Relaxed surfaces of Cs4ZnHg3In4Te12 (C2/c)

Miller indices refer to the conventional cell with roughly a = 12.7 Å, b = 12.7 Å, c = 24.8 Å, beta = 97.4°. A slab's termination, or an adsorbate's site, needn't be the most stable one. Unless it was free, the lattice is the bulk crystal's, which may come from another functional.

A (001) slab (8 Cs, 6 Hg, 8 In, 24 Te and 2 Zn atoms), relaxed in r2SCAN:
48
Lattice="8.9716 0 0 -0.0089 8.9716 0 0 0 38.1802" pbc="T T F"
Te 0 8.099 8.124
Te 4.495 8.184 8.163
Cs 8.961 3.224 9.021
Cs 4.508 3.113 9.154
In 2.236 7.991 9.819
In 6.745 7.977 9.842
Te 2.249 5.523 11.172
Te 6.709 5.523 11.206
Te 2.171 1.27 11.513
Te 6.834 1.256 11.53
Hg 0.029 5.643 12.926
Hg 4.434 5.661 12.948
Zn 0.042 1.088 13.06
Hg 4.471 1.092 13.161
Te 8.826 3.286 14.573
Te 8.807 7.925 14.604
Te 4.634 3.444 14.771
Te 4.631 7.787 14.809
In 2.189 3.367 16.101
In 2.175 7.848 16.13
Cs 6.716 1.141 17.197
Cs 6.932 5.595 17.169
Te 2.198 1.128 17.83
Te 1.993 5.6 17.825
Te 6.765 7.844 20.35
Te 6.97 3.371 20.356
Cs 2.031 3.376 21.011
Cs 2.247 7.83 20.984
In 6.788 1.124 22.05
In 6.774 5.605 22.079
Te 4.331 1.185 23.372
Te 4.329 5.528 23.409
Te 0.155 1.046 23.576
Te 0.136 5.686 23.608
Hg 4.492 7.88 25.019
Zn 8.92 7.884 25.121
Hg 4.529 3.311 25.233
Hg 8.934 3.328 25.255
Te 2.129 7.716 26.65
Te 6.792 7.702 26.667
Te 2.253 3.448 26.975
Te 6.714 3.448 27.008
In 2.218 0.995 28.339
In 6.727 0.98 28.361
Cs 4.455 5.858 29.026
Cs 0.002 5.748 29.159
Te 4.467 0.788 30.017
Te 8.963 0.872 30.056

A (110) slab (16 Cs, 12 Hg, 16 In, 48 Te and 4 Zn atoms), relaxed in r2SCAN:
96
Lattice="8.9716 0 0 -2.2634 24.4297 0 0 0 33.7674" pbc="T T F"
Te 1.11 4.527 8.21
Te 5.587 4.556 8.22
Cs 5.975 10.707 8.695
Te 0.842 11.108 8.657
Hg 3.315 5.958 9.131
Te 3.234 17.072 9.122
Hg 7.871 5.913 9.179
Te -0.973 17.234 9.478
In 5.611 16.074 9.924
In 1.109 3.048 10.624
In 5.618 3.076 10.618
Cs 3.337 22.643 10.622
Cs -1.146 22.725 10.635
Te 7.84 1.335 10.691
Te 3.372 1.367 10.749
Te 3.49 8.104 10.797
In 1.013 9.54 10.821
Cs 1.14 14.216 10.9
Te 7.671 7.871 11.06
Te 5.565 13.669 11.363
Hg 3.301 18.106 11.717
Zn -1.164 18.327 11.846
Te 1.025 19.896 11.912
Te 5.635 19.892 11.917
Te 1.073 4.521 13.004
Te 5.69 4.51 13.011
Zn 7.882 6.064 13.005
Hg 3.37 6.245 12.96
Te 1.09 10.889 13.333
Cs 5.508 10.32 13.372
In 5.653 15.04 13.85
Te -0.967 16.555 13.816
Te 3.184 16.348 13.928
In 1.096 21.178 14.402
In 5.592 21.188 14.387
Te 3.34 22.914 14.527
Te -1.138 22.926 14.588
Cs 3.375 1.737 14.816
Cs 7.835 1.682 14.858
Te 7.683 7.473 15.245
Te 3.502 7.643 15.42
In 1.058 8.991 15.397
Te 5.814 13.16 15.932
Cs 0.907 13.804 15.861
Hg 3.39 17.919 16.241
Hg -1.177 17.884 16.268
Te 1.109 19.598 16.68
Te 5.59 19.623 16.689
Te 1.11 3.975 17.078
Te 5.59 3.999 17.088
Hg 3.309 5.679 17.526
Hg 7.876 5.714 17.499
Te 0.885 10.437 17.836
Cs 5.793 9.793 17.906
Te 3.198 15.955 18.347
In 5.641 14.607 18.371
Te -0.984 16.125 18.523
Cs -1.136 21.915 18.909
Cs 3.325 21.861 18.951
Te 3.36 0.684 19.241
Te 7.837 0.672 19.179
In 1.108 2.41 19.38
In 5.604 2.419 19.365
Te 3.516 7.249 19.839
In 1.047 8.557 19.918
Te 7.667 7.043 19.952
Te 5.61 12.708 20.435
Cs 1.191 13.277 20.396
Hg 3.329 17.353 20.807
Zn -1.182 17.534 20.763
Te 1.01 19.087 20.756
Te 5.626 19.077 20.764
Te 1.064 3.706 21.85
Te 5.674 3.701 21.855
Zn 7.863 5.271 21.922
Hg 3.399 5.491 22.051
Te 1.134 9.928 22.405
Te -0.972 15.727 22.707
Cs 5.559 9.382 22.867
In 5.686 14.058 22.946
Te 3.21 15.494 22.97
Te 3.328 22.23 23.018
Cs 7.845 0.873 23.132
Cs 3.362 0.955 23.145
In 1.082 20.522 23.149
In 5.59 20.549 23.143
Te -1.141 22.263 23.077
In 1.088 7.524 23.844
Te 7.673 6.364 24.289
Te 3.466 6.526 24.645
Hg 3.384 17.64 24.637
Hg -1.172 17.685 24.589
Te 5.857 12.489 25.11
Cs 0.724 12.89 25.072
Te 1.113 19.041 25.547
Te 5.589 19.07 25.557

A (11-1) slab (16 Cs, 12 Hg, 16 In, 48 Te and 4 Zn atoms), relaxed in r2SCAN with the first 48 atoms held:
96
Lattice="8.9716 0 0 -2.2723 25.2319 0 0 0 32.9274" pbc="T T F"
In 1.047 8.253 12.528
Te -0.969 16.054 12.601
Te 3.515 6.98 12.848
Te 3.193 15.867 12.765
Te 7.677 6.794 13.012
In 5.662 14.595 13.085
Te 1.138 19.923 14.109
Te 5.563 19.942 14.102
In 1.114 2.297 14.24
In 5.619 2.314 14.223
Te 1.01 10.507 14.229
Cs 5.632 9.921 14.405
Hg -1.165 18.244 14.389
Hg 3.389 18.167 14.386
Te 7.847 0.647 14.73
Te 3.372 0.716 14.851
Hg 3.338 5.925 15.467
Zn 7.878 5.852 15.478
Cs 0.906 14.185 15.548
Cs -1.129 22.84 15.502
Te 5.829 13.569 15.711
Cs 3.325 22.825 15.677
Te 1.032 4.399 16.088
Te 5.705 4.407 16.073
In 1.054 9.419 16.839
Te 3.187 17.062 17.025
Te -0.986 17.307 17.103
Te 7.685 7.925 17.159
Te 3.512 8.17 17.237
In 5.645 15.812 17.424
Te 0.994 20.825 18.189
Te 5.667 20.833 18.174
Cs 3.375 2.407 18.585
Te 0.87 11.663 18.551
Cs 5.793 11.047 18.714
Cs 7.828 2.392 18.761
Hg 3.361 19.307 18.796
Zn -1.178 19.38 18.785
Te 3.327 24.516 19.411
Te -1.147 24.585 19.533
Hg 7.864 6.988 19.873
Hg 3.311 7.065 19.876
Cs 1.067 15.311 19.858
Te 5.689 14.725 20.034
In 1.08 22.918 20.04
In 5.586 22.935 20.023
Te 1.137 5.29 20.16
Te 5.561 5.309 20.153
Te 3.177 14.801 8.23
Te 7.703 5.319 8.383
Te 3.51 5.499 8.365
Te -0.999 15.145 8.37
In 1.08 6.58 8.834
In 5.603 14.196 9.2
Te 1.005 18.571 9.505
Te 5.668 18.572 9.496
Cs 5.728 8.458 9.705
Te 0.926 9.153 9.885
Hg 3.339 17 10.025
Zn -1.159 17.118 10.118
Cs 7.855 0.021 10.633
Cs 1.09 25.223 10.654
Cs 1.045 12.994 10.839
Hg 7.844 4.717 11.098
Hg 3.362 4.78 11.056
Te 3.339 22.318 11.238
Te -1.149 22.335 11.338
Te 5.698 12.36 11.364
In 1.095 20.584 11.377
In 5.58 20.587 11.358
Te 5.577 2.975 11.526
Te 1.147 2.985 11.551
In 1.034 10.867 21.244
Te -0.985 18.295 21.2
Te 3.218 18.125 21.442
Te 3.496 9.446 21.477
Te 7.689 9.225 21.632
In 5.684 16.745 21.983
Hg -1.204 20.663 22.411
Hg 3.373 20.585 22.45
Te 1.113 22.273 22.843
Te 5.553 22.304 22.848
In 1.118 4.658 22.871
In 5.602 4.675 22.854
Te 0.929 12.908 23.005
Cs 5.572 0.129 23.231
Te 7.846 2.988 23.235
Cs 5.84 12.596 23.298
Cs 1.147 0.1 23.389
Te 3.361 3.069 23.481
Hg 3.332 7.825 23.65
Zn 7.877 7.708 23.655
Cs 0.823 16.292 24.385
Te 5.854 16.2 24.6
Te 1.028 6.723 24.796
Te 5.707 6.734 24.772

A (111) slab (16 Cs, 12 Hg, 16 In, 48 Te and 4 Zn atoms), relaxed in r2SCAN with the first 68 atoms held:
96
Lattice="8.9716 0 0 -2.2545 26.7946 0 0 0 36.2399" pbc="T T F"
Hg 7.873 7.329 12.508
Te 7.847 2.044 12.631
Hg 3.319 7.386 12.56
Te 3.372 2.019 12.769
Te 3.202 18.699 12.812
Te -0.96 18.947 12.807
In 1.114 3.621 13.322
In 5.619 3.645 13.32
Te 5.838 15.042 13.578
Cs 0.915 15.618 13.852
Cs 5.802 11.177 14.244
Te 0.879 11.753 14.517
In 1.098 23.15 14.775
In 5.604 23.174 14.773
Te 7.677 7.848 15.288
Te 3.515 8.096 15.283
Te 3.345 24.776 15.327
Hg 3.398 19.409 15.535
Te -1.13 24.75 15.464
Hg -1.156 19.466 15.587
In 1.047 9.274 15.86
Te 1.032 4.033 16.091
Te 5.705 4.049 16.085
In 5.654 15.65 16.335
Te 1.147 20.929 16.457
Te 5.572 20.948 16.464
Zn 7.878 5.537 16.563
Hg 3.338 5.6 16.602
Cs 3.375 0.899 16.712
Cs 7.828 0.775 16.837
Te 3.196 16.862 16.837
Te -0.977 16.998 17.054
Te 5.698 13.134 17.626
Cs 1.076 13.695 17.869
Cs 5.632 9.337 18.37
Te 1.01 9.898 18.614
Te 7.685 6.034 19.185
Te 3.512 6.171 19.403
Cs -1.12 22.257 19.403
Cs 3.334 22.133 19.528
Hg 3.37 17.433 19.638
Zn -1.169 17.495 19.677
Te 1.137 2.084 19.776
Te 5.561 2.103 19.783
In 1.054 7.382 19.905
Te 5.676 18.999 20.149
Te 1.003 18.983 20.155
In 5.662 13.758 20.38
Hg 3.311 3.623 20.705
Hg 7.864 3.566 20.653
Te 5.583 25.077 20.776
Te 1.109 25.051 20.913
Te 3.193 14.936 20.957
Te -0.969 15.184 20.952
In -1.15 26.653 21.467
In 3.356 26.677 21.465
Te 5.829 11.279 21.723
Cs 0.906 11.855 21.996
Cs 5.793 7.414 22.388
Te 0.87 7.99 22.662
In 1.089 19.387 22.92
In 5.595 19.411 22.918
Te 7.668 4.085 23.432
Te 3.506 4.333 23.427
Te 3.336 21.014 23.471
Te -1.139 20.988 23.608
Hg 3.389 15.646 23.68
Hg -1.165 15.703 23.732
Te 3.265 21 8.505
In 5.627 19.73 8.925
Te -1.011 21.096 8.86
Cs 1.092 17.985 9.432
Te 5.653 17.019 9.479
Hg 3.329 21.087 11.304
Te 1.14 5.969 11.508
Te 5.575 5.995 11.523
Zn -1.143 21.24 11.472
Cs 3.358 25.762 11.587
Cs -1.14 25.849 11.712
Te 1.035 22.733 12.016
Te 5.659 22.721 12.028
In 5.675 17.49 12.251
In 1.033 5.542 23.989
Te 1.05 0.311 24.212
Te 5.673 0.299 24.224
Cs 5.594 23.978 24.528
Te 1.133 17.037 24.717
Te 5.569 17.063 24.732
Cs 1.096 24.064 24.653
Zn 7.851 1.792 24.768
Hg 3.38 1.945 24.936
Cs 5.616 5.047 26.808
Te 1.055 6.013 26.761
In 1.081 3.302 27.315
Te 7.719 1.936 27.38
Te 3.443 2.032 27.735
